Relaxed structures from a DFT study of a Si dangling bond (backed by three Si) near the interface of HfSiO4 on Si(001)

They can include metastable forms and reference structures, such as a clean host or a free molecule. Learned potentials proposed many of the starting structures, and made any amorphous part.

A periodic cell (H3Hf19O88Si123, net moment 1 μB), relaxed in HSE06:
233
Lattice="10.8885 0 0 0 10.8885 0 -1.2979 0.0441 32.6726" pbc="T T T"
O 1.196 3.939 0.102
O 3.594 6.817 0.1
O 9.25 1.427 0.166
Si 4.824 5.772 0.447
Si 0.247 5.228 0.475
Si 5.623 10.247 0.464
Si 8.109 2.5 0.64
Si 10.351 0.344 0.709
Si 2.549 7.926 0.736
Si 7.426 8.657 0.651
Si 2.274 2.887 0.771
Si 9.325 4.184 1.744
Si 6.482 1.241 1.774
Si 6.447 6.873 1.808
Si 3.843 4.154 1.917
Si 3.841 9.529 1.869
Si 9.184 9.574 1.903
Si 1.039 1.413 2.064
Si 1.1 6.732 2.074
Si 7.885 5.49 3.098
Si 5.19 2.687 3.158
Si 10.554 8.175 3.236
Si 2.466 10.885 3.243
Si 7.85 0.031 3.291
Si 10.575 2.849 3.301
Si 5.121 8.15 3.291
Si 2.503 5.432 3.394
Si 6.56 4.088 4.505
Si 3.805 1.387 4.583
Si 9.22 1.429 4.611
Si 9.187 6.818 4.574
Si 1.077 9.526 4.579
Si 6.496 9.534 4.627
Si 1.077 4.105 4.692
Si 3.818 6.83 4.707
Si 10.609 0.035 5.921
Si 5.214 5.429 5.945
Si 5.142 0.025 5.964
Si 2.441 2.711 5.985
Si 7.873 2.772 5.96
Si 10.572 5.491 5.965
Si 2.418 8.199 5.993
Si 7.859 8.17 5.969
Si 1.07 1.357 7.337
Si 6.513 1.394 7.303
Si 3.818 4.096 7.3
Si 9.235 4.117 7.337
Si 1.047 6.838 7.324
Si 6.525 6.8 7.348
Si 3.784 9.562 7.345
Si 9.247 9.555 7.281
Si 7.878 0.017 8.638
Si 2.438 5.467 8.636
Si 2.425 0.018 8.715
Si -0.291 2.74 8.681
Si 5.166 2.75 8.666
Si 7.886 5.459 8.719
Si -0.299 8.206 8.667
Si 5.147 8.178 8.687
Si 3.818 1.401 10.026
Si 9.209 1.372 10.021
Si 1.1 4.113 10.013
Si 3.765 6.817 10.036
Si 9.246 6.853 10.042
Si 6.537 9.547 10.027
Si 6.504 4.092 10.062
Si 1.057 9.527 10.055
Si 5.179 0.037 11.37
Si 7.843 2.701 11.412
Si 2.487 2.782 11.375
Si -0.26 5.487 11.357
Si 5.135 5.472 11.398
Si 2.416 8.166 11.422
Si 7.877 8.187 11.416
Si -0.326 10.894 11.368
Si 1.095 1.381 12.616
Si 9.239 4.119 12.651
Si 3.827 9.559 12.705
Si 6.48 1.353 12.833
Si 3.824 4.123 12.815
Si 1.061 6.802 12.807
Si 6.483 6.829 12.761
Si 9.222 9.557 12.789
Si -0.24 2.757 13.909
Si 2.437 0.044 13.982
Si 7.841 5.402 14.04
Si -0.329 8.169 14.143
Si 5.163 8.244 14.134
Si 5.143 2.744 14.223
Si 2.458 5.472 14.185
Si 7.835 10.86 14.196
Si 9.303 1.449 15.269
Si 1.046 4.035 15.398
Si 9.082 6.825 15.418
Si 1.144 9.563 15.367
Si 3.661 1.381 15.486
Si 3.834 6.875 15.53
Si 6.595 4.058 15.567
Si 6.512 9.493 15.675
Si -0.139 0.189 16.563
Si -0.504 5.304 16.562
Si 5.642 5.907 16.616
Si 8.358 2.962 16.783
Si 2.723 8.539 16.802
Si 4.888 10.792 16.808
Si 1.999 2.437 16.859
Si 7.325 7.552 16.876
O 9.354 4.204 17.215
O 0.895 1.261 17.312
O 3.833 9.649 17.501
H 9.983 10.335 17.592
O 0.307 6.178 17.66
O 5.348 0.812 18.099
O 8.216 2.05 18.095
O 2.347 2.966 18.346
O 2.056 8.226 18.26
O 7.638 7.541 18.485
Hf 0.587 7.164 19.292
O 3.157 0.653 19.618
Si 4.788 1.005 19.598
O -0.318 0.451 19.826
O 9.921 8.562 19.765
Hf 3.194 9.427 19.879
Hf 8.839 1.726 19.953
Hf 1.531 2.117 19.987
O 9.817 5.889 20.007
O 4.159 7.746 20.034
O 5.096 2.456 20.21
O -0.111 3.265 20.155
O 4.363 5.062 20.22
O 7.505 0.399 20.303
O 1.969 6.257 20.283
O 1.273 9.219 20.33
O 8.332 3.643 20.445
Hf 8.246 7.297 20.353
Si -0.224 9.845 20.497
O 5.203 10.547 20.468
Si 9.718 4.394 20.721
Si 3.537 6.386 20.691
Si 4.263 3.639 20.985
O 2.723 3.196 21.074
O 7.595 8.992 21.264
Si 6.623 10.369 21.436
O 7.059 6.236 21.657
O 1.39 0.961 21.882
O 3.172 9.77 22.045
O 9.331 1.66 22.105
O -0.615 9.91 22.056
O 9.96 4.74 22.293
O 3.638 6.611 22.268
O 9.295 7.367 22.341
O 4.915 3.89 22.482
O 5.74 9.25 22.603
Si 2.665 0.301 22.708
O 6.92 0.567 22.654
O 3.824 1.362 22.924
Si 8.021 1.669 23.121
Si 9.662 6.045 23.215
Hf 7.35 8.009 23.187
Hf -0.184 0.397 23.306
Hf 6.564 5.044 23.322
Hf 4.136 8.2 23.326
O 7.339 3.109 23.365
O 5.74 6.967 23.886
O 8.255 5.908 24.049
O 2.093 7.987 24.026
O 1.844 10.898 24.087
Hf 4.571 2.695 24.189
O 0.047 6.192 24.171
O 8.909 0.996 24.348
O 7.856 9.131 24.66
Si 1.341 6.821 24.881
O -0.237 10.033 24.949
O 5.668 1.324 25.019
O 5.628 4.388 25.16
O 2.431 5.665 25.223
O 3.963 9.215 25.176
O 3.016 3.127 25.324
Hf 1.737 9.439 25.719
Hf 8.86 10.32 25.797
Si 2.528 4.39 26.212
O 0.955 7.687 26.19
Si 5.908 1.106 26.577
Si 4.514 9.283 26.702
O 7.439 0.673 26.916
O 1.078 4.265 26.943
O -1.066 1.174 26.965
O 5.635 8.178 27.078
O 5.049 10.747 27.078
Hf 5.714 4.429 27.208
O 1.194 10.643 27.202
O 5.64 2.503 27.304
O 3.594 4.61 27.446
O 8.979 9.18 27.414
O 3.15 9.12 27.535
O 7.628 4.722 27.74
Si 0.202 0.774 27.827
O 1.121 2.01 28.412
O 5.181 6.146 28.645
Si 5.787 7.655 28.629
Hf 8.402 1.094 28.678
Hf 0.595 4.092 28.785
O 9.565 3.207 28.884
Si 8.469 8.893 28.909
Si 8.644 4.595 28.988
O 7.371 7.691 28.998
O 3.524 0.84 29.085
O -0.924 5.602 29.07
O -0.593 0.296 29.19
O 7.843 10.268 29.473
Si 2.297 1.691 29.592
O 5.255 3.815 29.559
O 4.892 8.56 29.599
Hf 3.679 5.039 29.711
O 1.612 5.71 29.65
Hf 3.342 9.777 29.689
O 7.176 2.077 29.785
O -1.095 8.502 29.83
O 2.401 3.305 29.894
O 1.604 8.783 29.938
O 7.726 4.548 30.331
Si 6.554 3.398 30.435
Hf 0.168 7.01 30.411
O 1.563 0.67 30.623
Hf 0.182 10.098 30.754
O 3.963 5.385 31.601
O 3.844 10.258 31.587
O -0.945 6.093 31.741
O 6.128 3.186 31.97
H 6.556 8.3 31.957
O 0.408 8.418 32.067
O -1.043 10.78 32.074
H 1.671 2.231 32.344

A periodic cell (H3Hf19O88Si123, charge -1), relaxed in HSE06:
233
Lattice="10.8885 0 0 0 10.8885 0 -1.2979 0.0441 32.6726" pbc="T T T"
O 1.199 3.944 0.099
O 3.595 6.823 0.094
O 9.256 1.431 0.163
Si 4.826 5.778 0.442
Si 0.25 5.232 0.474
Si 5.623 10.252 0.455
Si 8.114 2.503 0.64
Si 7.428 8.663 0.649
Si 10.355 0.348 0.709
Si 2.55 7.931 0.731
Si 2.278 2.894 0.771
Si 9.329 4.188 1.744
Si 6.484 1.245 1.77
Si 6.449 6.878 1.804
Si 3.847 4.161 1.916
Si 3.842 9.535 1.863
Si 9.187 9.58 1.904
Si 1.042 1.418 2.062
Si 1.103 6.738 2.071
Si 7.889 5.497 3.097
Si 5.194 2.693 3.158
Si 10.557 8.181 3.236
Si 2.47 10.891 3.242
Si 7.852 0.037 3.291
Si 10.579 2.854 3.301
Si 5.123 8.157 3.287
Si 2.506 5.44 3.394
Si 6.565 4.094 4.505
Si 3.809 1.394 4.584
Si 9.222 1.435 4.612
Si 9.19 6.824 4.575
Si 1.081 9.533 4.58
Si 6.497 9.54 4.627
Si 1.081 4.111 4.692
Si 3.821 6.838 4.706
Si 10.613 0.042 5.923
Si 5.219 5.439 5.944
Si 5.145 0.032 5.967
Si 2.445 2.719 5.987
Si 7.877 2.779 5.963
Si 10.575 5.496 5.967
Si 2.422 8.206 5.996
Si 7.862 8.177 5.97
Si 1.074 1.365 7.341
Si 6.516 1.401 7.307
Si 3.824 4.106 7.299
Si 9.239 4.123 7.342
Si 1.051 6.845 7.327
Si 9.25 9.561 7.282
Si 6.53 6.808 7.352
Si 3.787 9.569 7.35
Si 7.882 0.023 8.641
Si 2.445 5.475 8.639
Si 2.429 0.027 8.722
Si -0.285 2.747 8.688
Si 5.17 2.76 8.669
Si 7.89 5.466 8.725
Si -0.297 8.212 8.669
Si 5.151 8.186 8.694
Si 3.823 1.414 10.03
Si 9.211 1.378 10.026
Si 1.108 4.122 10.018
Si 3.769 6.824 10.044
Si 9.252 6.86 10.049
Si 6.541 9.557 10.034
Si 6.507 4.1 10.069
Si 1.059 9.534 10.059
Si 5.184 0.053 11.375
Si 7.848 2.708 11.418
Si 2.495 2.794 11.384
Si -0.247 5.496 11.364
Si 5.138 5.479 11.407
Si 2.418 8.177 11.428
Si 7.878 8.191 11.423
Si -0.327 10.898 11.375
Si 1.097 1.388 12.618
Si 9.244 4.132 12.651
Si 3.835 9.57 12.704
Si 6.484 1.366 12.849
Si 3.83 4.131 12.831
Si 1.071 6.811 12.824
Si 6.487 6.836 12.771
Si 9.222 9.561 12.799
Si -0.241 2.764 13.909
Si 2.44 0.05 13.981
Si 7.835 5.394 14.041
Si 5.149 8.244 14.135
Si 5.171 2.776 14.247
Si 2.489 5.504 14.208
Si -0.338 8.166 14.157
Si 7.827 10.854 14.209
Si 9.293 1.46 15.272
Si 1.052 4.053 15.385
Si 9.045 6.832 15.423
Si 1.153 9.561 15.369
Si 3.669 1.391 15.48
Si 6.552 4.163 15.606
Si 3.939 6.831 15.569
Si 6.509 9.459 15.682
Si -0.517 5.311 16.538
Si -0.132 0.201 16.557
Si 2.002 2.451 16.845
Si 8.317 2.995 16.758
Si 2.754 8.501 16.773
Si 4.891 10.788 16.796
Si 7.217 7.45 16.879
Si 5.507 5.784 16.978
O 9.36 4.202 17.201
O 0.898 1.274 17.32
O 3.83 9.65 17.51
O 0.299 6.176 17.648
H 9.993 10.346 17.589
O 5.342 0.817 18.09
O 8.2 2.078 18.082
O 2.08 8.203 18.247
O 2.346 2.98 18.337
O 7.657 7.561 18.473
Hf 0.585 7.17 19.264
O 3.149 0.661 19.611
Si 4.78 1.012 19.584
O -0.328 0.466 19.816
O 9.923 8.567 19.758
Hf 3.192 9.423 19.808
Hf 8.826 1.748 19.923
Hf 1.517 2.114 19.95
O 9.81 5.897 19.999
O -0.126 3.268 20.139
O 4.143 7.755 20.085
O 5.084 2.457 20.211
O 4.333 5.066 20.246
O 7.503 0.411 20.292
O 1.942 6.266 20.295
Hf 8.243 7.31 20.317
O 1.277 9.25 20.289
O 8.323 3.654 20.453
Si -0.224 9.857 20.474
O 5.198 10.552 20.452
Si 9.714 4.403 20.71
Si 3.508 6.386 20.71
Si 4.239 3.634 20.98
O 2.702 3.18 21.066
O 7.589 8.999 21.247
Si 6.617 10.376 21.414
O 7.054 6.245 21.651
O 1.376 0.966 21.874
O 3.163 9.773 22.035
O -0.611 9.912 22.038
O 9.325 1.665 22.1
O 9.963 4.748 22.284
O 3.601 6.598 22.293
O 9.285 7.376 22.346
O 4.898 3.886 22.479
O 6.911 0.567 22.641
O 5.734 9.254 22.588
Si 2.653 0.3 22.689
O 3.811 1.361 22.927
Si 8.009 1.672 23.106
Si 9.652 6.048 23.207
Hf 7.337 8.012 23.161
Hf -0.194 0.406 23.281
Hf 6.552 5.057 23.29
Hf 4.116 8.213 23.293
O 7.315 3.106 23.357
O 5.729 6.971 23.864
O 8.245 5.892 24.041
O 2.071 7.997 24.019
O 1.833 10.901 24.075
Hf 4.574 2.693 24.174
O 0.033 6.191 24.176
O 8.893 0.997 24.339
O 7.847 9.122 24.655
Si 1.327 6.827 24.876
O -0.246 10.038 24.938
O 5.668 1.321 25.014
O 5.624 4.394 25.158
O 2.422 5.677 25.224
O 3.951 9.211 25.166
O 3.019 3.136 25.315
Hf 1.721 9.447 25.693
Hf 8.849 10.32 25.774
Si 2.529 4.395 26.202
O 0.945 7.695 26.186
Si 5.902 1.105 26.57
Si 4.505 9.281 26.689
O 7.433 0.672 26.913
O 1.08 4.264 26.938
O -1.07 1.181 26.959
O 5.629 8.178 27.069
O 5.043 10.745 27.069
Hf 5.712 4.428 27.186
O 1.197 10.651 27.189
O 5.636 2.502 27.302
O 3.593 4.614 27.441
O 8.978 9.192 27.406
O 3.149 9.119 27.536
O 7.627 4.721 27.73
Si 0.199 0.775 27.815
O 1.116 2.011 28.408
O 5.185 6.145 28.639
Si 5.786 7.655 28.617
Hf 8.402 1.092 28.667
Hf 0.595 4.094 28.777
O 9.565 3.21 28.878
Si 8.47 8.897 28.898
Si 8.642 4.596 28.979
O 7.371 7.694 28.985
O 3.517 0.841 29.083
O -0.927 5.604 29.064
O -0.593 0.293 29.179
O 7.843 10.268 29.471
Si 2.29 1.693 29.589
O 5.25 3.81 29.565
O 1.611 5.713 29.644
O 4.895 8.557 29.595
Hf 3.683 5.038 29.701
Hf 3.343 9.774 29.675
O 7.179 2.078 29.78
O -1.096 8.502 29.822
O 2.397 3.307 29.889
O 1.604 8.787 29.933
O 7.724 4.551 30.322
Si 6.555 3.397 30.431
Hf 0.166 7.011 30.404
O 1.555 0.678 30.624
Hf 0.18 10.1 30.747
O 3.961 5.391 31.593
O 3.846 10.26 31.577
O -0.945 6.094 31.736
O 6.135 3.188 31.967
H 6.56 8.306 31.955
O 0.407 8.419 32.06
O -1.043 10.781 32.07
H 1.675 2.239 32.344

A periodic cell (H7Hf38O176Si246, charge +1), relaxed in HSE06:
467
Lattice="10.8885 10.8885 0 -10.8885 10.8885 0 -1.2979 0.0441 32.6726" pbc="T T T"
O 1.186 3.935 0.102
O 3.596 6.819 0.1
O 1.188 14.824 0.099
O 3.596 17.707 0.1
O -1.642 12.316 0.164
O 9.246 12.316 0.165
Si 4.824 5.772 0.448
Si 4.824 16.661 0.449
Si 0.243 5.228 0.475
Si -5.263 10.248 0.465
Si 5.626 10.249 0.465
Si 0.243 16.116 0.474
Si -3.464 8.659 0.646
Si 7.424 8.659 0.647
Si -2.782 13.391 0.635
Si 8.107 13.391 0.636
Si 2.55 7.928 0.736
Si -0.539 11.236 0.709
Si 10.35 11.235 0.709
Si 2.55 18.816 0.735
Si 2.27 2.887 0.766
Si 2.27 13.776 0.765
Si -1.568 4.185 1.741
Si -1.567 15.073 1.739
Si -4.443 6.876 1.805
Si 6.446 6.876 1.804
Si -4.403 12.132 1.77
Si 6.486 12.132 1.771
Si 3.841 4.152 1.91
Si -7.045 9.526 1.867
Si 3.843 9.527 1.867
Si -1.705 9.576 1.898
Si 9.183 9.576 1.898
Si 3.841 15.04 1.911
Si 1.037 1.414 2.062
Si 1.103 6.73 2.07
Si 1.037 12.304 2.062
Si 1.102 17.618 2.07
Si -3.006 5.492 3.1
Si -3.005 16.38 3.097
Si -0.334 8.178 3.231
Si -8.422 10.883 3.241
Si 2.467 10.884 3.24
Si -5.697 13.574 3.156
Si 5.19 13.574 3.157
Si -0.334 19.065 3.231
Si -0.316 2.851 3.299
Si -5.766 8.15 3.293
Si 5.122 8.151 3.291
Si -3.036 10.922 3.29
Si 7.852 10.921 3.29
Si -0.316 13.74 3.298
Si 2.505 5.43 3.391
Si 2.505 16.318 3.392
Si -4.328 14.975 4.498
Si 6.558 14.975 4.5
Si -1.7 6.821 4.569
Si -4.39 9.536 4.624
Si 1.077 9.527 4.574
Si 6.497 9.535 4.623
Si -7.082 12.275 4.578
Si -1.669 12.319 4.608
Si 3.805 12.275 4.579
Si 9.219 12.319 4.608
Si -1.7 17.708 4.568
Si 1.077 20.413 4.574
Si 1.078 4.106 4.687
Si 3.819 6.829 4.703
Si 1.078 14.994 4.688
Si 3.818 17.715 4.705
Si -0.278 10.923 5.919
Si 10.61 10.921 5.918
Si -5.672 16.316 5.942
Si 5.212 16.313 5.947
Si 2.443 2.711 5.98
Si -0.315 5.494 5.961
Si -3.026 8.172 5.968
Si 2.418 8.2 5.989
Si 7.862 8.171 5.966
Si -5.745 10.916 5.962
Si 5.142 10.915 5.962
Si 2.441 13.599 5.983
Si -3.016 13.662 5.959
Si 7.871 13.662 5.959
Si -0.316 16.381 5.962
Si 2.418 19.087 5.99
Si -1.653 4.119 7.328
Si -4.361 6.799 7.339
Si 1.049 6.84 7.319
Si -7.103 9.563 7.337
Si -1.639 9.556 7.28
Si 3.784 9.564 7.339
Si 9.248 9.552 7.278
Si -9.816 12.245 7.329
Si 1.072 12.245 7.333
Si -4.374 12.284 7.299
Si 6.512 12.283 7.299
Si -7.068 14.983 7.295
Si -1.652 15.007 7.33
Si 3.815 14.978 7.303
Si -4.36 17.688 7.34
Si 1.049 17.727 7.32
Si 2.439 5.466 8.631
Si -3.009 10.907 8.637
Si 7.881 10.907 8.633
Si 2.434 16.355 8.64
Si -0.289 2.74 8.673
Si -3.002 5.46 8.713
Si -5.739 8.177 8.678
Si -0.296 8.206 8.667
Si 5.15 8.179 8.68
Si -8.461 10.906 8.709
Si 2.428 10.906 8.714
Si -5.721 13.637 8.665
Si -0.29 13.629 8.679
Si 5.167 13.632 8.672
Si -2.999 16.349 8.715
Si -0.294 19.094 8.666
Si -1.675 1.374 10.012
Si 1.1 4.111 10.003
Si -7.118 6.817 10.028
Si 3.768 6.819 10.027
Si -1.643 6.853 10.034
Si -9.825 9.528 10.049
Si -4.35 9.545 10.017
Si 6.537 9.55 10.017
Si -7.069 12.286 10.02
Si -1.675 12.262 10.018
Si 3.816 12.283 10.032
Si 1.095 14.998 10.017
Si -1.638 17.739 10.037
Si -4.382 4.094 10.056
Si 1.061 9.53 10.053
Si -4.38 14.982 10.055
Si -0.264 5.48 11.347
Si -3.041 2.703 11.404
Si -5.749 5.475 11.393
Si -8.465 8.167 11.415
Si -3.009 8.189 11.411
Si 2.417 8.161 11.42
Si -11.205 10.9 11.361
Si -5.714 10.915 11.364
Si -0.322 10.897 11.37
Si 5.184 10.916 11.379
Si -3.049 13.588 11.411
Si -8.405 13.665 11.366
Si 2.49 13.672 11.379
Si -5.753 16.361 11.391
Si -0.265 16.377 11.369
Si -2.997 19.089 11.404
Si -1.648 4.117 12.645
Si -9.789 12.269 12.618
Si 1.1 12.27 12.617
Si -7.058 9.552 12.704
Si 3.817 9.553 12.71
Si -1.652 14.994 12.66
Si -4.397 17.731 12.733
Si -4.398 6.831 12.751
Si 1.053 6.801 12.793
Si -1.664 9.558 12.784
Si -4.407 12.229 12.82
Si 6.483 12.25 12.826
Si -7.065 15.008 12.799
Si 3.831 15.014 12.81
Si 1.078 17.689 12.802
Si -1.654 20.454 12.781
Si -0.237 2.759 13.909
Si -0.23 13.645 13.923
Si -3.036 5.403 14.026
Si -8.445 10.93 13.984
Si 2.443 10.94 13.995
Si -3.039 16.332 14.038
Si -5.721 8.243 14.129
Si -0.332 8.164 14.139
Si 5.197 8.25 14.14
Si -0.298 19.076 14.129
Si 2.438 5.45 14.164
Si -3.058 10.852 14.195
Si 7.857 10.882 14.183
Si -5.765 13.608 14.203
Si 5.157 13.645 14.223
Si 2.477 16.369 14.189
Si -1.578 1.457 15.275
Si -1.582 12.32 15.26
Si 1.042 4.033 15.404
Si -1.806 6.824 15.416
Si -9.729 9.563 15.377
Si 1.139 9.559 15.357
Si 1.068 14.929 15.397
Si -1.758 17.733 15.411
Si -7.029 6.875 15.536
Si 3.774 6.885 15.512
Si -7.227 12.262 15.495
Si 3.671 12.29 15.485
Si -4.279 14.879 15.547
Si -4.278 4.077 15.558
Si -4.371 9.482 15.676
Si 6.534 9.534 15.669
Si -5.122 16.895 16.247
Si -0.502 5.309 16.57
Si -11.023 11.078 16.563
Si -0.138 11.069 16.567
Si -0.476 16.194 16.569
Si -5.262 5.875 16.696
Si -2.529 2.971 16.79
Si -8.15 8.53 16.813
Si 2.718 8.579 16.821
Si -5.993 10.785 16.817
Si 4.893 10.816 16.811
Si -2.476 13.834 16.798
Si -3.56 7.54 16.883
Si -8.887 13.325 16.866
Si 2.003 13.326 16.871
Si -3.479 18.515 16.863
O -1.524 4.205 17.226
O -1.51 15.092 17.213
O -9.99 12.149 17.311
O 0.896 12.146 17.297
O -7.048 9.646 17.507
O 3.847 9.661 17.48
H -0.902 10.33 17.6
H -0.905 21.22 17.587
O 0.315 6.19 17.656
O 0.316 17.076 17.665
O -2.683 2.057 18.097
H -5.645 5.507 18.08
O -5.534 11.698 18.103
O 5.353 11.706 18.109
O -2.666 12.941 18.104
O -8.818 8.21 18.267
O 2.06 8.237 18.264
O -8.536 13.856 18.348
O 2.341 13.845 18.36
O -3.246 7.536 18.49
O -3.295 18.388 18.474
Hf 0.589 7.166 19.3
Hf 0.588 18.063 19.306
O -7.73 11.543 19.62
O 3.155 11.536 19.619
Si -6.099 11.892 19.602
Si 4.786 11.895 19.608
O -0.966 8.564 19.767
O -11.22 11.338 19.821
O -0.312 11.337 19.834
O -0.984 19.451 19.756
Hf -7.696 9.428 19.901
Hf 3.202 9.434 19.94
Hf -2.056 1.727 19.958
O -1.062 5.891 20.01
O 4.171 7.746 20.013
Hf -2.046 12.609 19.976
Hf -9.352 13.012 20
Hf 1.526 13 20.011
O -1.079 16.776 20.001
O -6.742 7.743 20.065
O -0.106 3.267 20.159
O -5.788 13.345 20.208
O 5.086 13.346 20.222
O -0.113 14.151 20.157
O -6.512 15.951 20.211
O 1.983 6.259 20.273
O -9.629 9.216 20.319
O 1.273 9.211 20.345
O -3.384 11.284 20.308
O 7.495 11.287 20.303
O 4.34 15.947 20.253
O 1.951 17.15 20.312
O -2.552 3.647 20.442
Hf -2.642 7.294 20.365
O -2.556 14.529 20.444
Hf -2.653 18.174 20.365
Si -0.224 9.842 20.508
O -5.686 10.546 20.473
O 5.196 10.548 20.479
Si -0.239 20.735 20.492
Si -1.166 4.395 20.724
Si 3.55 6.389 20.684
Si -1.172 15.283 20.72
Si 3.519 17.273 20.725
Si -6.615 14.531 20.987
Si 4.254 14.522 21.012
O -8.158 14.095 21.075
O 2.714 14.076 21.097
O -3.294 8.991 21.268
O 7.588 8.988 21.26
Si -4.268 10.366 21.446
Si 6.622 10.368 21.444
O -3.829 6.234 21.66
O -3.832 17.122 21.655
O 1.392 11.841 21.893
O -9.499 11.851 21.878
O -7.723 9.772 22.047
O -1.561 1.658 22.101
O 3.173 9.772 22.064
O -0.619 9.91 22.064
O -1.557 12.546 22.109
O -0.62 20.798 22.053
O -0.929 4.74 22.296
O -7.264 6.603 22.3
O 3.65 6.622 22.258
O -1.592 7.366 22.341
O -0.928 15.63 22.291
O -1.595 18.253 22.326
O -5.967 14.781 22.484
O 4.914 14.773 22.501
O 5.739 9.246 22.608
O -5.15 9.252 22.607
Si -8.226 11.194 22.711
Si 2.666 11.194 22.73
O -3.969 11.459 22.657
O 6.922 11.454 22.659
O -7.065 12.254 22.92
O 3.826 12.253 22.935
Si -2.865 12.555 23.13
Si 8.023 12.558 23.124
Si -1.224 6.045 23.218
Hf -3.537 8.008 23.194
Si -1.222 16.936 23.21
Hf -3.535 18.897 23.194
Hf -4.323 5.04 23.335
Hf -6.75 8.2 23.339
Hf 4.146 8.191 23.348
Hf -11.075 11.282 23.31
Hf -0.184 11.277 23.324
Hf -4.321 15.924 23.339
O -3.541 3.111 23.366
O -3.536 14.001 23.37
O -5.147 6.969 23.893
O 5.746 6.965 23.897
O -8.794 7.995 24.032
O 2.102 7.984 24.033
O -2.63 16.807 24.045
O -2.632 5.912 24.053
O -9.047 10.904 24.089
O 1.843 10.901 24.105
O 0.051 6.195 24.169
Hf -6.326 13.584 24.195
Hf 4.567 13.586 24.212
O 0.05 17.091 24.163
O 8.914 11.887 24.348
O -1.976 11.882 24.353
O -3.033 9.135 24.662
O 7.86 9.137 24.657
Si 1.345 6.819 24.885
Si 1.342 17.714 24.883
O -0.238 20.921 24.949
O -0.238 10.025 24.957
O -5.223 12.217 25.018
O 5.666 12.208 25.024
O -5.261 4.388 25.165
O 2.434 5.661 25.22
O -6.921 9.218 25.179
O 3.969 9.221 25.183
O -5.261 15.275 25.158
O 2.428 16.556 25.224
O -7.879 14.012 25.33
O 3.006 14.016 25.335
Hf -9.149 9.441 25.726
Hf 1.742 9.434 25.736
Hf -2.029 10.316 25.809
Hf 8.862 10.323 25.804
Si 2.525 4.389 26.216
O 0.959 7.681 26.195
Si 2.521 15.284 26.219
O 0.952 18.578 26.192
Si -4.981 11.997 26.577
Si 5.908 11.995 26.584
Si -6.373 9.286 26.707
Si 4.518 9.285 26.71
O 1.073 4.271 26.944
O -3.451 11.561 26.916
O 7.44 11.567 26.918
O 1.07 15.162 26.947
O -1.066 1.175 26.964
O -1.068 12.06 26.965
O -5.252 8.182 27.082
O 5.636 8.177 27.081
O 5.053 10.747 27.09
O -5.842 10.751 27.078
Hf -5.178 4.433 27.222
O -9.697 10.645 27.205
O 1.187 10.637 27.213
Hf -5.178 15.32 27.218
O -5.247 13.394 27.303
O 5.635 13.394 27.304
O -1.914 9.173 27.419
O -7.297 15.5 27.447
O 3.589 15.504 27.45
O -1.915 20.066 27.414
O -7.741 9.122 27.533
O 3.147 9.121 27.533
O -3.264 4.725 27.745
O -3.264 15.616 27.742
Si -10.687 11.667 27.829
Si 0.198 11.664 27.832
O -9.766 12.903 28.41
O 1.12 12.902 28.409
O -5.712 6.151 28.649
Si -5.104 7.659 28.634
Si 5.785 7.658 28.634
O -5.711 17.038 28.65
Hf -2.49 11.986 28.681
Hf 8.402 11.988 28.682
Hf 0.593 4.095 28.787
Hf 0.591 14.983 28.788
O -1.325 3.21 28.886
Si -2.423 8.893 28.916
O -1.327 14.098 28.884
Si -2.422 19.784 28.913
Si -2.245 4.598 28.992
O -3.521 7.691 29.008
Si -2.246 15.487 28.991
O -3.52 18.582 29.005
O -0.925 5.605 29.074
O -7.362 11.734 29.083
O 3.526 11.733 29.082
O -0.927 16.493 29.073
O -11.482 11.191 29.191
O -0.598 11.192 29.195
O -3.049 10.27 29.474
O 7.842 10.272 29.473
O -6 8.567 29.601
O 4.888 8.566 29.599
Si -8.59 12.583 29.59
Si 2.298 12.583 29.589
O -5.634 14.707 29.552
O 5.255 14.709 29.553
Hf 3.675 5.042 29.714
O 1.611 5.713 29.652
Hf -7.55 9.784 29.693
Hf 3.339 9.785 29.695
Hf 3.674 15.932 29.714
O 1.61 16.601 29.654
O -1.097 8.505 29.836
O -3.717 12.968 29.786
O 7.171 12.969 29.785
O -1.096 19.395 29.832
O -9.286 8.786 29.938
O 1.603 8.785 29.939
O -8.488 14.196 29.895
O 2.399 14.195 29.895
O -3.164 4.55 30.335
O -3.166 15.439 30.333
Si -4.338 3.402 30.434
Hf 0.167 7.013 30.413
Si -4.338 14.29 30.434
Hf 0.166 17.902 30.412
O -9.322 11.558 30.618
O 1.567 11.557 30.618
Hf -10.707 10.1 30.753
Hf 0.181 10.1 30.754
O 3.965 5.384 31.603
O -7.047 10.262 31.59
O 3.843 10.263 31.59
O 3.964 16.272 31.604
O -0.946 6.096 31.744
O -0.947 16.985 31.743
H -4.335 8.302 31.952
H 6.553 8.303 31.952
O -4.767 14.077 31.968
O 6.122 14.077 31.968
O 0.408 8.421 32.069
O -11.929 10.785 32.075
O -1.039 10.785 32.076
O 0.408 19.31 32.068
H -9.226 13.12 32.338
H 1.664 13.119 32.338
